Relaxed structures: Ag2InBSe4

In Ag2InBSe4, every B atom was replaced by Al or Ga. Each began in the structure of Ag2InBSe4, and the atoms and the lattice relaxed within its symmetry.

Ag2InAlSe4 (I-4), relaxed in HSE06 (VASP):
{"group": "I-4", "cell": {"a": 6.084, "c": 11.44}, "sites": [["Ag", "2a", 0, 0, 0], ["Ag", "2d", 0, 0.5, 0.75], ["Al", "2c", 0, 0.5, 0.25], ["In", "2b", 0, 0, 0.5], ["Se", "8g", 0.2259, 0.7351, 0.3681]]}

Ag2InGaSe4 (I-4), relaxed in HSE06 (VASP):
{"group": "I-4", "cell": {"a": 6.092, "c": 11.494}, "sites": [["Ag", "2a", 0, 0, 0], ["Ag", "2d", 0, 0.5, 0.75], ["Ga", "2c", 0, 0.5, 0.25], ["In", "2b", 0, 0, 0.5], ["Se", "8g", 0.2283, 0.7364, 0.3691]]}
